Relaxed structures from a DFT study of N at the coincidence interface of Rh(111) with O-terminated α-quartz SiO2(0001)

They can include metastable forms and reference structures, such as a clean host or a free molecule. Learned potentials proposed many of the starting structures, and made any amorphous part.

A periodic cell (NO48Rh92Si20), relaxed in r2SCAN with the first 25 atoms held:
161
Lattice="9.4058 2.3273 0 -6.7184 6.982 0 1.2485 0.1723 25.9086" pbc="T T T"
Si 6.759 2.801 22.11
Si -1.368 5.138 22.058
Si 3.538 5.823 22.062
Si 2.086 1.313 22.208
O 3.373 4.377 22.746
O -1.417 3.805 22.944
O 6.399 4.162 22.872
O -1.533 6.417 23.088
O -4.511 6.906 23.083
O 6.554 1.607 23.213
O 1.36 2.375 23.244
O 3.611 6.901 23.314
Rh -2.983 6.443 24.559
Rh 3.714 4.147 24.734
Rh -0.254 1.803 24.829
Rh 5.121 1.808 24.815
Rh 1.062 4.144 24.845
Rh 6.403 4.155 24.824
Rh -0.327 6.392 24.82
Rh 5.032 6.444 24.834
Rh 1.053 8.769 24.837
Rh 3.719 8.832 24.817
Rh 2.431 1.874 24.937
Rh -1.655 4.065 24.865
Rh 2.333 6.461 24.858
Rh 2.513 0.868 1.04
Rh 3.827 3.199 1.031
Rh 6.522 3.21 1.034
Rh -0.216 5.516 1.028
Rh 5.144 5.526 1.046
Rh 1.158 7.862 1.043
Rh -0.189 0.851 1.1
Rh -1.56 3.199 1.101
Rh 1.16 3.205 1.108
Rh -2.917 5.522 1.051
Rh 2.482 5.516 1.109
Rh -1.541 7.834 1.114
Rh 3.849 7.855 1.057
Rh 2.494 2.403 3.25
Rh 7.866 2.395 3.233
Rh -4.231 4.741 3.237
Rh 3.835 4.725 3.249
Rh -0.199 7.049 3.25
Rh -5.566 7.057 3.245
Rh -0.196 2.402 3.258
Rh 5.186 2.399 3.264
Rh -1.551 4.72 3.273
Rh 1.144 4.736 3.265
Rh 6.523 4.72 3.261
Rh -2.872 7.055 3.282
Rh 2.492 7.052 3.281
Rh 1.153 1.63 5.45
Rh 6.524 1.631 5.443
Rh 7.87 3.95 5.444
Rh -0.192 3.952 5.448
Rh 5.176 3.951 5.447
Rh 1.162 6.282 5.45
Rh 2.505 8.61 5.45
Rh 3.834 1.628 5.46
Rh -2.89 3.947 5.451
Rh 2.494 3.95 5.456
Rh -4.225 6.281 5.454
Rh -1.533 6.274 5.455
Rh 3.836 6.277 5.463
Rh -0.197 0.853 7.638
Rh 2.473 0.866 7.644
Rh -1.523 3.159 7.641
Rh 6.529 3.169 7.649
Rh -2.876 5.492 7.642
Rh -0.174 5.507 7.619
Rh 5.186 5.506 7.637
Rh -1.533 7.836 7.639
Rh 1.171 7.838 7.618
Rh 1.147 3.183 7.67
Rh 3.832 3.182 7.656
Rh 2.501 5.495 7.683
Rh 3.834 7.834 7.66
Rh -2.914 7.058 9.745
Rh -0.143 7.056 9.738
Rh 5.174 2.403 9.793
Rh -1.518 4.662 9.795
Rh 6.516 4.705 9.839
Rh -5.562 7.045 9.837
Rh 5.184 7.054 9.805
Rh -0.192 2.386 9.858
Rh 2.474 2.393 9.915
Rh 7.868 2.386 9.861
Rh 1.187 4.731 9.885
Rh 3.816 4.72 9.858
Rh 2.519 7.051 9.918
Rh -1.521 6.359 11.741
Rh 3.866 1.59 11.943
Rh 6.514 1.667 11.987
Rh -2.902 3.914 11.998
Rh 5.178 3.941 11.963
Rh 7.84 3.95 12.007
Rh -4.202 6.292 12.022
Rh 3.872 6.332 12.04
Rh 1.162 6.399 12.022
Rh 2.502 8.612 12.037
Rh 1.159 1.532 12.059
Rh -0.073 3.919 12.084
Rh 2.535 3.98 12.245
N -1.502 4.852 12.937
O 3.958 3.718 13.74
O 5.383 6.003 13.711
O 5.029 1.401 13.845
O 9.818 2.508 13.753
O 1.21 4.026 13.848
O 7.867 4.28 13.972
O 0.413 6.554 14.042
O -3.662 6.197 14.195
Rh -1.619 6.386 14.168
Si 4.356 2.555 14.805
Si 8.891 3.363 14.804
Si 1.147 5.333 14.833
Si -3.667 4.709 14.907
O 2.579 5.899 15.295
O -2.155 4.743 15.6
O 0.557 1.868 15.687
O 3.173 1.873 15.657
O 5.489 3.135 15.785
O 8.053 2.436 15.853
O 0.358 4.956 16.195
O 4.877 6.614 16.183
Si 1.867 1.591 16.573
Si 3.424 6.107 16.649
Si 6.684 2.542 16.7
Si -1.092 4.687 16.839
O -4.911 7.07 17.187
O -0.437 8.042 17.196
O -1.143 3.23 17.477
O 3.453 4.716 17.456
O 2.909 7.28 17.63
O 1.904 2.602 17.824
O -1.459 5.808 17.94
O 6.783 3.488 18
Si 3.719 8.512 18.314
Si 2.582 3.872 18.528
Si -0.947 7.242 18.504
Si 7.353 4.859 18.61
O 6.158 5.851 18.991
O 9.28 2.371 19.056
O 1.395 4.768 19.136
O 4.54 1.021 19.224
O 4.782 7.999 19.413
O 0.265 7.068 19.56
O 3.562 3.412 19.715
O 8.274 4.602 19.911
Si 5.688 6.882 20.14
Si 1.038 5.846 20.282
Si 4.353 2.169 20.364
Si 9.099 3.289 20.367
O 5.818 2.64 20.813
O 1.175 1.288 20.886
O -2.473 5.268 20.88
O 2.363 6.322 21.055
O 4.893 6.018 21.226
O 0.084 5.181 21.379
O 8.287 2.615 21.583
O 3.571 1.633 21.669

A periodic cell (NO48Rh92Si20), relaxed in r2SCAN with the first 25 atoms held:
161
Lattice="9.4058 2.3273 0 -6.7184 6.982 0 1.2485 0.1723 25.9086" pbc="T T T"
Si 6.759 2.801 22.11
Si -1.368 5.138 22.058
Si 3.538 5.823 22.062
Si 2.086 1.313 22.208
O 3.373 4.377 22.746
O -1.417 3.805 22.944
O 6.399 4.162 22.872
O -1.533 6.417 23.088
O -4.511 6.906 23.083
O 6.554 1.607 23.213
O 1.36 2.375 23.244
O 3.611 6.901 23.314
Rh -2.983 6.443 24.559
Rh 3.714 4.147 24.734
Rh -0.254 1.803 24.829
Rh 5.121 1.808 24.815
Rh 1.062 4.144 24.845
Rh 6.403 4.155 24.824
Rh -0.327 6.392 24.82
Rh 5.032 6.444 24.834
Rh 1.053 8.769 24.837
Rh 3.719 8.832 24.817
Rh 2.431 1.874 24.937
Rh -1.655 4.065 24.865
Rh 2.333 6.461 24.858
Rh 2.51 0.87 1.044
Rh 3.825 3.202 1.034
Rh 6.522 3.212 1.037
Rh -0.217 5.519 1.03
Rh 5.143 5.528 1.048
Rh 1.157 7.867 1.046
Rh -0.19 0.854 1.104
Rh -1.561 3.201 1.103
Rh 1.158 3.208 1.11
Rh -2.92 5.523 1.051
Rh 2.479 5.52 1.111
Rh -1.544 7.838 1.116
Rh 3.846 7.858 1.06
Rh 7.862 2.401 3.242
Rh -4.235 4.746 3.24
Rh -0.198 2.408 3.264
Rh 2.491 2.405 3.255
Rh 5.181 2.404 3.267
Rh -1.554 4.726 3.273
Rh 1.14 4.743 3.267
Rh 3.831 4.73 3.253
Rh 6.52 4.726 3.264
Rh -5.572 7.059 3.257
Rh -2.876 7.059 3.281
Rh -0.203 7.054 3.253
Rh 2.485 7.057 3.288
Rh 5.175 3.961 5.448
Rh 1.147 1.638 5.462
Rh 3.829 1.632 5.466
Rh 6.521 1.637 5.454
Rh -2.893 3.955 5.455
Rh -0.199 3.963 5.454
Rh 2.486 3.961 5.456
Rh 7.867 3.959 5.455
Rh -4.233 6.287 5.461
Rh -1.538 6.283 5.459
Rh 1.154 6.294 5.461
Rh 3.831 6.288 5.465
Rh 2.493 8.619 5.464
Rh 3.827 3.189 7.642
Rh -2.871 5.506 7.641
Rh -0.182 5.523 7.634
Rh 5.179 5.518 7.637
Rh -1.538 7.842 7.647
Rh -0.2 0.868 7.655
Rh 2.481 0.866 7.659
Rh -1.53 3.183 7.657
Rh 1.138 3.194 7.671
Rh 6.524 3.19 7.654
Rh 2.485 5.503 7.686
Rh 1.154 7.85 7.653
Rh 3.83 7.843 7.675
Rh 5.163 2.419 9.782
Rh -1.51 4.698 9.843
Rh 3.801 4.729 9.828
Rh 6.502 4.718 9.839
Rh -5.561 7.049 9.838
Rh -2.884 7.05 9.79
Rh -0.185 7.063 9.81
Rh 5.189 7.069 9.804
Rh -0.202 2.393 9.867
Rh 2.468 2.397 9.904
Rh 7.851 2.399 9.887
Rh 1.174 4.734 9.887
Rh 2.494 7.064 9.887
Rh 3.839 1.587 11.914
Rh -2.826 3.974 11.939
Rh -1.552 6.255 11.907
Rh 1.165 1.576 12.042
Rh 6.451 1.691 11.977
Rh -0.165 3.999 12.038
Rh 5.151 3.952 11.952
Rh 7.808 4.018 12.047
Rh -4.161 6.297 12.048
Rh 3.933 6.292 12.017
Rh 1.095 6.381 12.107
Rh 2.482 8.713 12.067
Rh 2.464 3.923 12.24
N 2.592 7.092 13.02
O 5.491 5.963 13.639
O 0.48 0.416 13.729
O 4.989 1.408 13.72
O 3.915 3.732 13.745
O 1.088 4.102 13.815
O 7.867 4.396 14.013
O -3.76 6.196 14.245
O 0.291 6.606 14.242
Rh -1.726 6.524 14.355
Si 4.352 2.554 14.759
Si 8.912 3.484 14.823
Si -3.644 4.668 14.837
Si 1.096 5.349 14.889
O -2.049 4.734 15.374
O 2.569 5.798 15.357
O 3.2 1.84 15.629
O 5.526 3.081 15.712
O 0.573 1.939 15.755
O 8.095 2.479 15.828
O 4.956 6.512 16.133
O 0.377 4.88 16.264
Si 1.905 1.59 16.579
Si 3.489 6.056 16.645
Si 6.71 2.512 16.658
Si -1.126 4.667 16.762
O -0.408 8.006 17.145
O -4.884 7.062 17.171
O -1.307 3.212 17.367
O 3.538 4.697 17.504
O 2.988 7.26 17.593
O 1.99 2.576 17.841
O -1.543 5.811 17.828
O 6.749 3.436 17.981
Si 3.755 8.501 18.3
Si -0.961 7.21 18.443
Si 2.634 3.858 18.55
Si 7.304 4.823 18.572
O 9.302 2.336 19.049
O 6.122 5.801 19.016
O 1.422 4.728 19.144
O -2.164 7.997 19.187
O 4.817 8 19.405
O 0.245 6.993 19.496
O 3.591 3.405 19.754
O 8.303 4.592 19.819
Si 5.695 6.87 20.143
Si 9.108 3.287 20.339
Si 1.042 5.818 20.27
Si 4.368 2.135 20.358
O 5.833 2.601 20.812
O 1.175 1.296 20.881
O -2.451 5.255 20.859
O 2.364 6.316 21.042
O 4.9 6.035 21.247
O 0.09 5.181 21.385
O 8.284 2.643 21.564
O 3.577 1.595 21.657

A periodic cell (NO48Rh92Si20), relaxed in r2SCAN with the first 25 atoms held:
161
Lattice="9.4058 2.3273 0 -6.7184 6.982 0 1.2485 0.1723 25.9086" pbc="T T T"
Si 6.759 2.801 22.11
Si -1.368 5.138 22.058
Si 3.538 5.823 22.062
Si 2.086 1.313 22.208
O 3.373 4.377 22.746
O -1.417 3.805 22.944
O 6.399 4.162 22.872
O -1.533 6.417 23.088
O -4.511 6.906 23.083
O 6.554 1.607 23.213
O 1.36 2.375 23.244
O 3.611 6.901 23.314
Rh -2.983 6.443 24.559
Rh 3.714 4.147 24.734
Rh -0.254 1.803 24.829
Rh 5.121 1.808 24.815
Rh 1.062 4.144 24.845
Rh 6.403 4.155 24.824
Rh -0.327 6.392 24.82
Rh 5.032 6.444 24.834
Rh 1.053 8.769 24.837
Rh 3.719 8.832 24.817
Rh 2.431 1.874 24.937
Rh -1.655 4.065 24.865
Rh 2.333 6.461 24.858
Rh 2.51 0.878 1.047
Rh 3.827 3.209 1.036
Rh 6.522 3.218 1.037
Rh -0.215 5.526 1.03
Rh 5.142 5.534 1.046
Rh 1.155 7.872 1.047
Rh -0.19 0.862 1.105
Rh -1.559 3.21 1.101
Rh 1.161 3.216 1.11
Rh -2.921 5.533 1.051
Rh 2.481 5.529 1.113
Rh -1.544 7.846 1.118
Rh 3.845 7.867 1.058
Rh 7.863 2.415 3.241
Rh -4.234 4.761 3.237
Rh -0.199 2.422 3.268
Rh 2.49 2.421 3.255
Rh 5.182 2.42 3.276
Rh -1.556 4.743 3.27
Rh 3.833 4.747 3.257
Rh 6.523 4.743 3.258
Rh 1.14 4.757 3.269
Rh -5.572 7.074 3.259
Rh -2.877 7.075 3.286
Rh -0.203 7.069 3.254
Rh 2.487 7.071 3.288
Rh -2.895 3.984 5.446
Rh 1.152 1.658 5.461
Rh 3.834 1.656 5.467
Rh 6.519 1.654 5.461
Rh -0.194 3.989 5.45
Rh 2.492 3.985 5.457
Rh 5.173 3.983 5.454
Rh 7.869 3.978 5.452
Rh -4.233 6.312 5.466
Rh -1.539 6.307 5.461
Rh 1.156 6.316 5.466
Rh 3.829 6.314 5.468
Rh 2.491 8.639 5.465
Rh -1.546 3.226 7.624
Rh 6.54 3.224 7.639
Rh -0.181 5.549 7.637
Rh 5.181 5.551 7.627
Rh -0.194 0.895 7.656
Rh 2.483 0.885 7.659
Rh 1.137 3.225 7.659
Rh 3.834 3.221 7.658
Rh -2.883 5.536 7.658
Rh 2.491 5.539 7.702
Rh -1.531 7.871 7.663
Rh 1.163 7.875 7.658
Rh 3.832 7.868 7.684
Rh -0.23 2.432 9.813
Rh 2.49 2.441 9.818
Rh 5.185 2.454 9.795
Rh -1.525 4.728 9.845
Rh 6.506 4.744 9.839
Rh -2.883 7.095 9.805
Rh -0.186 7.089 9.809
Rh 5.185 7.108 9.837
Rh 7.862 2.416 9.888
Rh 1.175 4.766 9.899
Rh 3.811 4.768 9.863
Rh -5.569 7.084 9.877
Rh 2.504 7.089 9.935
Rh 3.894 1.688 11.949
Rh -2.842 3.985 11.944
Rh -1.516 6.274 11.907
Rh 6.495 1.692 12.002
Rh 1.016 1.765 11.976
Rh -0.19 4.041 12.044
Rh 5.174 3.993 11.957
Rh 7.843 3.997 12.032
Rh 3.891 6.385 12.037
Rh 1.096 6.416 12.076
Rh 2.475 8.652 12.053
Rh 2.48 4.13 12.175
Rh -4.188 6.282 12.205
N 2.395 1.054 12.892
O 3.967 3.646 13.706
O 5.51 5.938 13.65
O 5.23 1.397 13.821
O 1.165 4.061 13.79
O 7.964 4.07 13.992
O 2.683 8.765 13.991
O 0.46 6.578 14.143
O -3.617 6.128 14.394
Rh -1.577 6.475 14.369
Si 4.47 2.538 14.772
Si 8.906 3.067 14.845
Si 1.227 5.319 14.841
Si -3.529 4.577 14.886
O -1.903 4.611 15.328
O 2.703 5.806 15.273
O 0.752 1.581 15.457
O 3.358 1.782 15.661
O 5.564 3.191 15.752
O 8.093 2.504 16.133
O 0.496 4.867 16.224
O 5.08 6.411 16.185
Si 1.984 1.489 16.476
Si 3.563 6.038 16.622
Si -1.001 4.587 16.732
Si 6.64 2.571 16.791
O -4.768 7.037 17.236
O -0.553 8.062 17.188
O -1.202 3.139 17.367
O 3.511 4.689 17.491
O 3.051 7.265 17.537
O 1.885 2.604 17.64
O -1.458 5.737 17.776
O 6.651 3.488 18.113
Si 3.772 8.499 18.304
Si -0.958 7.14 18.448
Si 2.598 3.781 18.467
Si 7.34 4.856 18.598
O 9.302 2.347 19.022
O 6.204 5.902 18.996
O 1.423 4.628 19.167
O -2.151 7.82 19.298
O 0.318 6.944 19.419
O 4.761 7.99 19.47
O 3.573 3.235 19.615
O -1.079 2.282 19.85
Si 1.062 5.769 20.246
Si 5.689 6.881 20.164
Si 9.114 3.278 20.331
Si 4.373 2.06 20.356
O 5.815 2.589 20.82
O 1.183 1.275 20.879
O -2.483 5.278 20.901
O 2.369 6.287 21.028
O 4.902 5.988 21.231
O 0.075 5.186 21.361
O 8.279 2.632 21.55
O 3.577 1.613 21.686

A periodic cell (NO48Rh92Si20), relaxed in r2SCAN with the first 25 atoms held:
161
Lattice="9.4058 2.3273 0 -6.7184 6.982 0 1.2485 0.1723 25.9086" pbc="T T T"
Si 6.759 2.801 22.11
Si -1.368 5.138 22.058
Si 3.538 5.823 22.062
Si 2.086 1.313 22.208
O 3.373 4.377 22.746
O -1.417 3.805 22.944
O 6.399 4.162 22.872
O -1.533 6.417 23.088
O -4.511 6.906 23.083
O 6.554 1.607 23.213
O 1.36 2.375 23.244
O 3.611 6.901 23.314
Rh -2.983 6.443 24.559
Rh 3.714 4.147 24.734
Rh -0.254 1.803 24.829
Rh 5.121 1.808 24.815
Rh 1.062 4.144 24.845
Rh 6.403 4.155 24.824
Rh -0.327 6.392 24.82
Rh 5.032 6.444 24.834
Rh 1.053 8.769 24.837
Rh 3.719 8.832 24.817
Rh 2.431 1.874 24.937
Rh -1.655 4.065 24.865
Rh 2.333 6.461 24.858
Rh 2.501 0.866 1.041
Rh 3.817 3.198 1.033
Rh 6.511 3.208 1.036
Rh -2.931 5.522 1.05
Rh -0.225 5.516 1.029
Rh 5.135 5.526 1.046
Rh 1.146 7.864 1.046
Rh -0.202 0.851 1.101
Rh -1.572 3.2 1.103
Rh 1.146 3.204 1.109
Rh 2.47 5.514 1.108
Rh -1.555 7.833 1.114
Rh 3.834 7.854 1.057
Rh 7.841 2.394 3.238
Rh -4.259 4.739 3.237
Rh 3.811 4.723 3.25
Rh -5.594 7.053 3.25
Rh -0.22 2.401 3.26
Rh 2.469 2.399 3.253
Rh 5.16 2.397 3.27
Rh -1.577 4.72 3.273
Rh 1.119 4.735 3.263
Rh 6.498 4.722 3.262
Rh -0.225 7.047 3.25
Rh 2.464 7.047 3.283
Rh -2.899 7.053 3.281
Rh 1.117 1.62 5.449
Rh 2.459 3.946 5.45
Rh 7.83 3.945 5.445
Rh -0.236 3.953 5.444
Rh -4.262 6.273 5.45
Rh 3.802 1.62 5.465
Rh 6.488 1.626 5.452
Rh -2.929 3.94 5.461
Rh 5.139 3.946 5.454
Rh -1.572 6.275 5.457
Rh 1.122 6.284 5.453
Rh 3.797 6.277 5.464
Rh 2.459 8.607 5.456
Rh -0.24 0.842 7.638
Rh 2.429 0.835 7.648
Rh -1.577 3.17 7.649
Rh 1.089 3.176 7.624
Rh -2.921 5.496 7.644
Rh -0.23 5.508 7.621
Rh 5.133 5.505 7.635
Rh 1.115 7.827 7.648
Rh 3.776 3.171 7.665
Rh 6.484 3.168 7.658
Rh 2.444 5.491 7.676
Rh -1.58 7.83 7.654
Rh 3.784 7.822 7.664
Rh -0.305 2.354 9.794
Rh 5.136 2.411 9.797
Rh -1.593 4.704 9.833
Rh 3.786 4.74 9.842
Rh 6.463 4.709 9.84
Rh -5.617 7.015 9.833
Rh -0.231 7.046 9.803
Rh -2.942 7.055 9.798
Rh 5.129 7.059 9.811
Rh 2.437 2.378 9.866
Rh 7.812 2.384 9.879
Rh 1.103 4.75 9.859
Rh 2.452 7.039 9.947
N 1.412 3.372 11.315
Rh 3.836 1.624 11.948
Rh -2.911 3.967 11.928
Rh -1.587 6.273 11.896
Rh 6.456 1.686 11.989
Rh 5.131 3.965 11.971
Rh 7.777 3.99 12.048
Rh 3.834 6.343 12.049
Rh 2.443 8.624 12.023
Rh 1.114 1.568 12.136
Rh -0.291 4.034 12.113
Rh -4.216 6.31 12.052
Rh 1.082 6.424 12.11
Rh 2.624 3.98 12.613
O 5.457 6.071 13.643
O 5.006 1.479 13.735
O 9.838 2.551 13.698
O 4.101 3.894 13.997
O 1.083 4.154 13.986
O 7.899 4.298 14.024
O 0.366 6.705 14.161
O -3.707 6.275 14.288
Rh -1.679 6.587 14.345
Si 8.965 3.393 14.817
Si 4.467 2.598 14.864
Si -3.606 4.74 14.856
Si 1.129 5.48 14.921
O 2.602 6.017 15.309
O -1.995 4.774 15.365
O 0.687 1.879 15.644
O 3.32 1.859 15.726
O 5.679 3.04 15.795
O 8.223 2.433 15.912
O 5.01 6.557 16.157
O 0.404 5.085 16.32
Si 1.962 1.598 16.578
Si 3.522 6.12 16.628
Si 6.843 2.486 16.748
Si -1.093 4.741 16.772
O -4.835 7.087 17.208
O -0.296 7.993 17.235
O -1.226 3.271 17.37
O 3.495 4.714 17.416
O 3.032 7.28 17.63
O 1.936 2.624 17.815
O -1.574 5.848 17.851
O 6.865 3.462 18.029
Si 3.784 8.533 18.326
Si 2.619 3.896 18.51
Si -0.964 7.223 18.491
Si 7.377 4.88 18.577
O 9.313 2.366 19.047
O 6.162 5.83 19.002
O 1.429 4.779 19.13
O 4.54 1.058 19.177
O 4.829 8.025 19.44
O 0.194 6.998 19.592
O 3.591 3.441 19.707
O -1.046 2.328 19.839
Si 5.704 6.874 20.145
Si 4.355 2.178 20.349
Si 9.115 3.314 20.34
Si 1.037 5.817 20.299
O 5.82 2.63 20.814
O 1.184 1.293 20.882
O -2.447 5.261 20.864
O 2.357 6.326 21.061
O 4.895 6.024 21.229
O 0.102 5.138 21.403
O 8.278 2.658 21.549
O 3.568 1.63 21.648

A periodic cell (NO48Rh91Si20), relaxed in r2SCAN with the first 25 atoms held:
160
Lattice="9.4058 2.3273 0 -6.7184 6.982 0 1.2485 0.1723 25.9086" pbc="T T T"
Si 6.759 2.801 22.11
Si -1.368 5.138 22.058
Si 3.538 5.823 22.062
Si 2.086 1.313 22.208
O 3.373 4.377 22.746
O -1.417 3.805 22.944
O 6.399 4.162 22.872
O -1.533 6.417 23.088
O -4.511 6.906 23.083
O 6.554 1.607 23.213
O 1.36 2.375 23.244
O 3.611 6.901 23.314
Rh -2.983 6.443 24.559
Rh 3.714 4.147 24.734
Rh -0.254 1.803 24.829
Rh 5.121 1.808 24.815
Rh 1.062 4.144 24.845
Rh 6.403 4.155 24.824
Rh -0.327 6.392 24.82
Rh 5.032 6.444 24.834
Rh 1.053 8.769 24.837
Rh 3.719 8.832 24.817
Rh 2.431 1.874 24.937
Rh -1.655 4.065 24.865
Rh 2.333 6.461 24.858
Rh 2.51 0.858 1.05
Rh 3.829 3.189 1.037
Rh 6.523 3.199 1.041
Rh -0.215 5.504 1.031
Rh 1.158 7.852 1.048
Rh -0.187 0.839 1.109
Rh -1.558 3.187 1.111
Rh 1.159 3.192 1.117
Rh -2.918 5.509 1.06
Rh 2.481 5.503 1.115
Rh 5.147 5.515 1.051
Rh -1.543 7.821 1.12
Rh 3.848 7.842 1.064
Rh 7.865 2.371 3.246
Rh -0.193 2.378 3.277
Rh 2.496 2.374 3.267
Rh 5.184 2.372 3.279
Rh -4.233 4.718 3.251
Rh -1.549 4.697 3.283
Rh 1.149 4.712 3.277
Rh 3.836 4.7 3.258
Rh 6.523 4.697 3.272
Rh -5.569 7.031 3.267
Rh -2.874 7.027 3.296
Rh -0.2 7.023 3.257
Rh 2.489 7.028 3.295
Rh 1.148 1.597 5.486
Rh 3.834 1.583 5.486
Rh 6.521 1.59 5.462
Rh -2.892 3.912 5.469
Rh -0.198 3.922 5.468
Rh 2.498 3.913 5.476
Rh 5.18 3.916 5.461
Rh 7.869 3.917 5.457
Rh -4.231 6.24 5.487
Rh -1.537 6.236 5.469
Rh 1.161 6.241 5.471
Rh 3.835 6.24 5.473
Rh 2.499 8.572 5.465
Rh -0.176 5.465 7.643
Rh 5.172 5.46 7.645
Rh 1.156 7.78 7.634
Rh -0.189 0.791 7.66
Rh 2.493 0.808 7.686
Rh -1.53 3.116 7.667
Rh 1.142 3.134 7.67
Rh 3.83 3.136 7.669
Rh 6.527 3.119 7.663
Rh -2.867 5.45 7.673
Rh 2.483 5.458 7.73
Rh -1.531 7.791 7.671
Rh 3.829 7.785 7.694
Rh 5.185 2.348 9.843
Rh 6.537 4.656 9.822
Rh -2.861 6.99 9.829
Rh 5.188 6.997 9.822
Rh -0.181 2.34 9.876
Rh 2.477 2.338 9.915
Rh 7.864 2.372 9.871
Rh 1.182 4.628 9.92
Rh -1.501 4.652 9.855
Rh 3.829 4.652 9.866
Rh -5.528 6.997 9.86
Rh -0.193 6.955 9.857
Rh 2.533 6.938 9.995
N 1.085 7.86 11.15
Rh 3.822 1.566 11.93
Rh -2.816 3.892 11.947
Rh 1.18 1.518 12.049
Rh 5.244 3.846 11.951
Rh -0.159 3.93 12.04
Rh -1.589 6.17 11.966
Rh 3.984 6.169 12.045
Rh 7.87 3.988 12.053
Rh -4.196 6.188 12.066
Rh 2.585 8.525 12.195
Rh 2.58 3.866 12.299
Rh -0.203 8.379 12.452
O 1.092 4.934 13.328
O 5.477 5.812 13.643
O 0.49 0.279 13.767
O 4.722 1.528 13.777
O -1.33 2.189 13.984
O 3.411 3.764 14.155
O -3.869 6.078 14.206
O 0.081 7.148 14.343
Rh -1.909 6.632 14.394
Si 1.006 5.849 14.681
Si 9.013 3.507 14.813
Si 5.717 6.893 14.823
Si 4.2 2.627 14.931
O 2.468 6.296 15.217
O -2.109 4.759 15.349
O 0.749 1.947 15.668
O 5.54 3.146 15.656
O 8.133 2.606 15.842
O 0.367 5.028 15.946
O 3.363 1.697 15.965
O 4.894 6.431 16.115
Si 6.727 2.638 16.633
Si -1.057 4.771 16.641
Si 3.366 6.104 16.552
Si 1.921 1.528 16.685
O 3.254 4.633 17.22
O -4.971 6.993 17.208
O -0.326 8.154 17.2
O -1.14 3.348 17.357
O -1.452 5.92 17.709
O 2.977 7.176 17.692
O 6.767 3.628 17.902
O 1.861 2.511 17.956
Si -0.921 7.29 18.423
Si 3.692 8.459 18.366
Si 2.566 3.857 18.478
Si 7.394 4.964 18.526
O 6.206 5.941 18.968
O 9.233 2.321 19.068
O 1.415 4.764 19.127
O 4.559 1.041 19.166
O 0.244 7.026 19.512
O 4.762 8.027 19.486
O 3.655 3.469 19.605
O -1.067 2.315 19.797
Si 5.689 6.896 20.158
Si 4.362 2.192 20.309
Si 9.094 3.314 20.334
Si 1.036 5.838 20.268
O 5.822 2.629 20.809
O 1.162 1.284 20.887
O -2.48 5.288 20.897
O 2.355 6.321 21.055
O 4.894 5.995 21.214
O 0.079 5.175 21.365
O 3.544 1.665 21.602
O 8.277 2.673 21.564
